Relaxed structures from a DFT study of atomic O adsorbed on Rh(111) precovered with 1.9 (Cp) per nm²

They can include metastable forms and reference structures, such as a clean host or a free molecule. Learned potentials proposed many of the starting structures, and made any amorphous part.

A slab (C15H15ORh100), relaxed in rev-vdW-DF2 with the first 50 atoms held:
131
Lattice="13.4753 0 0 -6.7377 11.67 0 0 0 22.5" pbc="T T F"
Rh 0 1.556 6
Rh 2.695 1.556 6
Rh 5.39 1.556 6
Rh 8.085 1.556 6
Rh 10.78 1.556 6
Rh -1.347 3.89 6
Rh 1.348 3.89 6
Rh 4.043 3.89 6
Rh 6.738 3.89 6
Rh 9.433 3.89 6
Rh -2.695 6.224 6
Rh 0 6.224 6
Rh 2.695 6.224 6
Rh 5.39 6.224 6
Rh 8.085 6.224 6
Rh -4.043 8.558 6
Rh -1.347 8.558 6
Rh 1.348 8.558 6
Rh 4.043 8.558 6
Rh 6.738 8.558 6
Rh -5.39 10.892 6
Rh -2.695 10.892 6
Rh 0 10.892 6
Rh 2.695 10.892 6
Rh 5.39 10.892 6
Rh 1.348 0.778 8.2
Rh 4.043 0.778 8.2
Rh 6.738 0.778 8.2
Rh 9.433 0.778 8.2
Rh 12.128 0.778 8.2
Rh 0 3.112 8.2
Rh 2.695 3.112 8.2
Rh 5.39 3.112 8.2
Rh 8.085 3.112 8.2
Rh 10.78 3.112 8.2
Rh -1.347 5.446 8.2
Rh 1.348 5.446 8.2
Rh 4.043 5.446 8.2
Rh 6.738 5.446 8.2
Rh 9.433 5.446 8.2
Rh -2.695 7.78 8.2
Rh 0 7.78 8.2
Rh 2.695 7.78 8.2
Rh 5.39 7.78 8.2
Rh 8.085 7.78 8.2
Rh -4.043 10.114 8.2
Rh -1.347 10.114 8.2
Rh 1.348 10.114 8.2
Rh 4.043 10.114 8.2
Rh 6.738 10.114 8.2
Rh 2.696 9.336 10.328
Rh 0.007 0.009 10.374
Rh 5.378 0.004 10.374
Rh 10.779 0.004 10.379
Rh -1.347 2.333 10.373
Rh 1.336 2.325 10.37
Rh 4.04 2.349 10.369
Rh 6.741 2.348 10.379
Rh 9.441 2.332 10.359
Rh -2.683 4.67 10.374
Rh -0.014 4.665 10.38
Rh 2.699 4.656 10.371
Rh 5.392 4.667 10.371
Rh 8.082 4.659 10.38
Rh -1.349 7.009 10.36
Rh 1.351 7.003 10.367
Rh 4.045 7.002 10.378
Rh 6.732 6.997 10.36
Rh 9.425 7.01 10.379
Rh -5.378 9.324 10.375
Rh -2.696 9.336 10.372
Rh -0.001 9.332 10.378
Rh 5.386 9.341 10.367
Rh -4.028 11.664 10.368
Rh 1.347 11.663 10.363
Rh 5.386 1.549 12.504
Rh 8.101 1.544 12.519
Rh 2.693 1.557 12.506
Rh 1.354 3.894 12.503
Rh 9.42 3.898 12.507
Rh -2.696 6.208 12.508
Rh 0.002 6.248 12.524
Rh 2.663 6.202 12.502
Rh 8.096 6.232 12.511
Rh 6.718 8.55 12.522
Rh -5.4 10.896 12.502
Rh -0.005 10.931 12.502
Rh 5.422 10.879 12.503
Rh 10.765 1.542 12.6
Rh 5.384 6.244 12.596
Rh 1.327 8.545 12.61
Rh -1.331 8.554 12.593
Rh 4.067 8.551 12.609
Rh 2.684 10.918 12.611
Rh 0.01 1.549 12.7
Rh -1.356 3.908 12.702
Rh 4.028 3.885 12.702
Rh 6.753 3.89 12.696
Rh -4.052 8.544 12.7
Rh -2.695 10.908 12.702
O 2.698 9.335 13.829
C 11.266 1.798 14.642
C 5.36 5.684 14.64
C -1.8 8.857 14.638
C 12.639 1.251 14.702
C 0.101 2.341 14.732
C 11.41 3.266 14.699
C 4.672 3.412 14.731
C 6.15 3.444 14.731
C -0.668 3.604 14.735
C 4.199 4.771 14.701
C 6.558 4.822 14.695
C -3.145 8.25 14.696
C -4.135 9.292 14.735
C -2.011 10.319 14.7
C -3.424 10.588 14.733
H 12.85 0.248 15.078
H 1.112 2.278 15.137
H 4.111 2.57 15.138
H 6.752 2.631 15.14
H 10.613 3.916 15.064
H -0.265 4.532 15.145
H 3.227 5.092 15.078
H 7.521 5.186 15.059
H -3.31 7.234 15.061
H -5.14 9.177 15.143
H -1.246 11.001 15.075
H -3.872 11.496 15.14
H 10.453 1.299 15.181
H 5.338 6.637 15.179
H -0.963 8.401 15.178

A slab (C15H15ORh100), relaxed in rev-vdW-DF2 with the first 50 atoms held:
131
Lattice="13.4753 0 0 -6.7377 11.67 0 0 0 22.5" pbc="T T F"
Rh 0 1.556 6
Rh 2.695 1.556 6
Rh 5.39 1.556 6
Rh 8.085 1.556 6
Rh 10.78 1.556 6
Rh -1.347 3.89 6
Rh 1.348 3.89 6
Rh 4.043 3.89 6
Rh 6.738 3.89 6
Rh 9.433 3.89 6
Rh -2.695 6.224 6
Rh 0 6.224 6
Rh 2.695 6.224 6
Rh 5.39 6.224 6
Rh 8.085 6.224 6
Rh -4.043 8.558 6
Rh -1.347 8.558 6
Rh 1.348 8.558 6
Rh 4.043 8.558 6
Rh 6.738 8.558 6
Rh -5.39 10.892 6
Rh -2.695 10.892 6
Rh 0 10.892 6
Rh 2.695 10.892 6
Rh 5.39 10.892 6
Rh 1.348 0.778 8.2
Rh 4.043 0.778 8.2
Rh 6.738 0.778 8.2
Rh 9.433 0.778 8.2
Rh 12.128 0.778 8.2
Rh 0 3.112 8.2
Rh 2.695 3.112 8.2
Rh 5.39 3.112 8.2
Rh 8.085 3.112 8.2
Rh 10.78 3.112 8.2
Rh -1.347 5.446 8.2
Rh 1.348 5.446 8.2
Rh 4.043 5.446 8.2
Rh 6.738 5.446 8.2
Rh 9.433 5.446 8.2
Rh -2.695 7.78 8.2
Rh 0 7.78 8.2
Rh 2.695 7.78 8.2
Rh 5.39 7.78 8.2
Rh 8.085 7.78 8.2
Rh -4.043 10.114 8.2
Rh -1.347 10.114 8.2
Rh 1.348 10.114 8.2
Rh 4.043 10.114 8.2
Rh 6.738 10.114 8.2
Rh 6.736 7.004 10.343
Rh 0.003 0.002 10.372
Rh 5.389 0.014 10.379
Rh 8.09 0.001 10.368
Rh -1.333 2.329 10.373
Rh 1.339 2.335 10.377
Rh 4.049 2.33 10.379
Rh 6.735 2.337 10.372
Rh 9.429 2.324 10.367
Rh 0.002 4.682 10.367
Rh 2.699 4.673 10.379
Rh 5.398 4.675 10.392
Rh 8.069 4.66 10.372
Rh 10.777 4.66 10.352
Rh -4.044 7.004 10.352
Rh -1.333 6.996 10.366
Rh 1.351 7.001 10.375
Rh 4.032 6.992 10.372
Rh -2.69 9.338 10.356
Rh 0.016 9.337 10.369
Rh 2.702 9.323 10.389
Rh 5.388 9.347 10.36
Rh 8.071 9.347 10.398
Rh -4.058 11.664 10.369
Rh 4.047 11.664 10.362
Rh 2.707 1.559 12.504
Rh 10.759 1.57 12.507
Rh -1.366 3.898 12.513
Rh 1.339 3.874 12.501
Rh 4.035 3.908 12.504
Rh 9.456 3.906 12.509
Rh -2.706 6.221 12.516
Rh 8.134 6.216 12.518
Rh -4.04 8.549 12.519
Rh -1.379 8.566 12.511
Rh -2.694 10.876 12.516
Rh -0.006 10.867 12.512
Rh 2.702 10.886 12.521
Rh 8.099 1.545 12.595
Rh 5.397 6.233 12.585
Rh 6.757 8.525 12.564
Rh 1.357 8.571 12.607
Rh 4.059 8.579 12.58
Rh 5.381 10.929 12.597
Rh 5.381 1.54 12.704
Rh -0.004 1.582 12.704
Rh 6.746 3.911 12.688
Rh -0.038 6.229 12.688
Rh 2.66 6.194 12.704
Rh -5.388 10.871 12.698
O 5.406 7.789 13.864
C 7.612 1.813 14.636
C 1.353 7.975 14.647
C 5.877 11.195 14.639
C 1.461 0.015 14.737
C 12.792 0.991 14.707
C 0.723 1.294 14.735
C 6.243 1.256 14.7
C 5.299 2.34 14.734
C 7.457 3.281 14.694
C 6.059 3.607 14.732
C 1.971 5.687 14.736
C 0.496 5.761 14.73
C 2.485 7.026 14.719
C 0.129 7.151 14.693
C 7.238 10.619 14.707
H -0.829 7.54 15.043
H 6.039 0.253 15.078
H 12.013 1.66 15.075
H 1.149 2.214 15.138
H 4.289 2.268 15.142
H 8.249 3.94 15.052
H 5.654 4.537 15.134
H 2.513 4.825 15.131
H -0.136 4.965 15.128
H 3.472 7.311 15.084
H 7.425 9.611 15.079
H -4.265 11.59 15.135
H 8.428 1.325 15.181
H 1.397 8.925 15.191
H 5.05 10.711 15.171

A slab (C15H15ORh100), relaxed in rev-vdW-DF2 with the first 50 atoms held:
131
Lattice="13.4753 0 0 -6.7377 11.67 0 0 0 22.5" pbc="T T F"
Rh 0 1.556 6
Rh 2.695 1.556 6
Rh 5.39 1.556 6
Rh 8.085 1.556 6
Rh 10.78 1.556 6
Rh -1.347 3.89 6
Rh 1.348 3.89 6
Rh 4.043 3.89 6
Rh 6.738 3.89 6
Rh 9.433 3.89 6
Rh -2.695 6.224 6
Rh 0 6.224 6
Rh 2.695 6.224 6
Rh 5.39 6.224 6
Rh 8.085 6.224 6
Rh -4.043 8.558 6
Rh -1.347 8.558 6
Rh 1.348 8.558 6
Rh 4.043 8.558 6
Rh 6.738 8.558 6
Rh -5.39 10.892 6
Rh -2.695 10.892 6
Rh 0 10.892 6
Rh 2.695 10.892 6
Rh 5.39 10.892 6
Rh 1.348 0.778 8.2
Rh 4.043 0.778 8.2
Rh 6.738 0.778 8.2
Rh 9.433 0.778 8.2
Rh 12.128 0.778 8.2
Rh 0 3.112 8.2
Rh 2.695 3.112 8.2
Rh 5.39 3.112 8.2
Rh 8.085 3.112 8.2
Rh 10.78 3.112 8.2
Rh -1.347 5.446 8.2
Rh 1.348 5.446 8.2
Rh 4.043 5.446 8.2
Rh 6.738 5.446 8.2
Rh 9.433 5.446 8.2
Rh -2.695 7.78 8.2
Rh 0 7.78 8.2
Rh 2.695 7.78 8.2
Rh 5.39 7.78 8.2
Rh 8.085 7.78 8.2
Rh -4.043 10.114 8.2
Rh -1.347 10.114 8.2
Rh 1.348 10.114 8.2
Rh 4.043 10.114 8.2
Rh 6.738 10.114 8.2
Rh 2.695 9.337 10.326
Rh 0.004 0.008 10.371
Rh 5.377 0.003 10.372
Rh 10.776 0.011 10.389
Rh -1.347 2.331 10.374
Rh 1.337 2.321 10.373
Rh 4.041 2.349 10.37
Rh 6.741 2.347 10.378
Rh 9.444 2.327 10.369
Rh -2.689 4.669 10.364
Rh -0.007 4.666 10.37
Rh 2.7 4.657 10.369
Rh 5.393 4.666 10.372
Rh 8.082 4.659 10.38
Rh -1.349 7.008 10.361
Rh 1.352 7.003 10.369
Rh 4.044 7.001 10.379
Rh 6.731 6.996 10.36
Rh 9.425 7.01 10.38
Rh -5.378 9.325 10.375
Rh -2.696 9.335 10.373
Rh -0.001 9.33 10.377
Rh 5.387 9.342 10.368
Rh -4.027 11.665 10.368
Rh 1.347 11.663 10.362
Rh 5.385 1.546 12.505
Rh 8.093 1.538 12.517
Rh 2.692 1.556 12.509
Rh 1.355 3.892 12.506
Rh 9.419 3.894 12.506
Rh -2.696 6.197 12.509
Rh 0.002 6.234 12.526
Rh 2.663 6.2 12.502
Rh 8.097 6.229 12.511
Rh 6.718 8.551 12.521
Rh -5.399 10.894 12.499
Rh -0.009 10.929 12.501
Rh 5.419 10.88 12.498
Rh -1.348 3.91 12.613
Rh 5.388 6.243 12.595
Rh -1.332 8.546 12.589
Rh 1.329 8.542 12.613
Rh 4.068 8.55 12.609
Rh 2.668 10.903 12.593
Rh 10.764 1.547 12.701
Rh 0.015 1.556 12.7
Rh 4.028 3.885 12.702
Rh 6.749 3.886 12.701
Rh -4.053 8.543 12.703
Rh -2.694 10.904 12.7
O 2.705 9.33 13.834
C -1.338 3.329 14.647
C 5.379 5.689 14.638
C -1.804 8.834 14.634
C -0.612 1.068 14.731
C 11.386 1.077 14.735
C -0.162 2.433 14.702
C 10.954 2.447 14.709
C 4.649 3.431 14.735
C 6.127 3.435 14.735
C 4.202 4.797 14.699
C 6.562 4.805 14.699
C -3.16 8.25 14.698
C -4.13 9.309 14.736
C -1.991 10.3 14.694
C -3.398 10.593 14.734
H -0.037 0.232 15.133
H 10.797 0.246 15.127
H 4.07 2.601 15.145
H 6.712 2.609 15.143
H 0.806 2.769 15.079
H 9.987 2.791 15.077
H 3.233 5.139 15.067
H 7.53 5.151 15.066
H -3.341 7.239 15.066
H -5.137 9.211 15.146
H -1.211 10.969 15.063
H -3.827 11.509 15.145
H -1.329 4.277 15.198
H 5.373 6.642 15.177
H -0.974 8.365 15.173

A slab (C15H15ORh100), relaxed in rev-vdW-DF2 with the first 50 atoms held:
131
Lattice="13.4753 0 0 -6.7377 11.67 0 0 0 22.5" pbc="T T F"
Rh 0 1.556 6
Rh 2.695 1.556 6
Rh 5.39 1.556 6
Rh 8.085 1.556 6
Rh 10.78 1.556 6
Rh -1.347 3.89 6
Rh 1.348 3.89 6
Rh 4.043 3.89 6
Rh 6.738 3.89 6
Rh 9.433 3.89 6
Rh -2.695 6.224 6
Rh 0 6.224 6
Rh 2.695 6.224 6
Rh 5.39 6.224 6
Rh 8.085 6.224 6
Rh -4.043 8.558 6
Rh -1.347 8.558 6
Rh 1.348 8.558 6
Rh 4.043 8.558 6
Rh 6.738 8.558 6
Rh -5.39 10.892 6
Rh -2.695 10.892 6
Rh 0 10.892 6
Rh 2.695 10.892 6
Rh 5.39 10.892 6
Rh 1.348 0.778 8.2
Rh 4.043 0.778 8.2
Rh 6.738 0.778 8.2
Rh 9.433 0.778 8.2
Rh 12.128 0.778 8.2
Rh 0 3.112 8.2
Rh 2.695 3.112 8.2
Rh 5.39 3.112 8.2
Rh 8.085 3.112 8.2
Rh 10.78 3.112 8.2
Rh -1.347 5.446 8.2
Rh 1.348 5.446 8.2
Rh 4.043 5.446 8.2
Rh 6.738 5.446 8.2
Rh 9.433 5.446 8.2
Rh -2.695 7.78 8.2
Rh 0 7.78 8.2
Rh 2.695 7.78 8.2
Rh 5.39 7.78 8.2
Rh 8.085 7.78 8.2
Rh -4.043 10.114 8.2
Rh -1.347 10.114 8.2
Rh 1.348 10.114 8.2
Rh 4.043 10.114 8.2
Rh 6.738 10.114 8.2
Rh -4.042 7.002 10.34
Rh 2.69 0.005 10.379
Rh 8.089 0.001 10.395
Rh 1.34 2.329 10.35
Rh 4.05 2.33 10.351
Rh 6.758 2.32 10.372
Rh 9.433 2.332 10.376
Rh 12.115 2.326 10.361
Rh 0.005 4.668 10.376
Rh 2.696 4.677 10.35
Rh 5.386 4.665 10.379
Rh 8.093 4.659 10.37
Rh 10.773 4.664 10.373
Rh -1.345 7.011 10.372
Rh 1.349 7.025 10.373
Rh 4.042 7.017 10.361
Rh 6.736 7.011 10.374
Rh -2.685 9.331 10.371
Rh 0.003 9.337 10.376
Rh 2.693 9.339 10.391
Rh 5.39 9.335 10.375
Rh 8.075 9.336 10.373
Rh -1.334 11.663 10.36
Rh 4.042 11.665 10.392
Rh 6.716 11.661 10.373
Rh -0.033 1.548 12.518
Rh 5.411 1.534 12.512
Rh -1.309 3.905 12.508
Rh 6.7 3.897 12.505
Rh -2.713 6.235 12.512
Rh 0.012 6.188 12.505
Rh 5.379 6.183 12.509
Rh 8.101 6.236 12.508
Rh 2.704 6.256 12.516
Rh -4.045 8.539 12.507
Rh -5.367 10.925 12.507
Rh -2.727 10.919 12.507
Rh 2.693 10.891 12.495
Rh 2.696 1.541 12.612
Rh 10.793 1.577 12.6
Rh 1.331 3.898 12.615
Rh 4.055 3.898 12.611
Rh 4.05 8.537 12.604
Rh -0.023 10.896 12.606
Rh 8.079 1.566 12.711
Rh 9.441 3.923 12.685
Rh 1.34 8.547 12.707
Rh 6.759 8.537 12.685
Rh -1.382 8.551 12.684
Rh 5.397 10.893 12.709
O 2.692 3.114 13.844
C 10.316 1.907 14.639
C 4.587 8.78 14.641
C -0.062 10.306 14.642
C 8.952 1.335 14.704
C 7.99 2.404 14.732
C 10.138 3.373 14.69
C 8.735 3.679 14.724
C 0.652 8.038 14.729
C -0.824 8.057 14.721
C 5.951 8.214 14.691
C 6.907 9.287 14.721
C -1.249 9.43 14.692
C 1.109 9.401 14.705
C 4.759 10.249 14.705
C 6.162 10.562 14.73
H 10.924 4.042 15.048
H -2.218 9.783 15.049
H 8.756 0.342 15.106
H 6.981 2.324 15.14
H 8.31 4.606 15.112
H -1.42 7.23 15.109
H 1.22 7.198 15.132
H 6.148 7.203 15.053
H 7.924 9.202 15.107
H 2.068 9.719 15.113
H 3.99 10.907 15.108
H 6.587 11.48 15.138
H 11.134 1.452 15.208
H 3.788 8.291 15.21
H -0.068 11.242 15.212
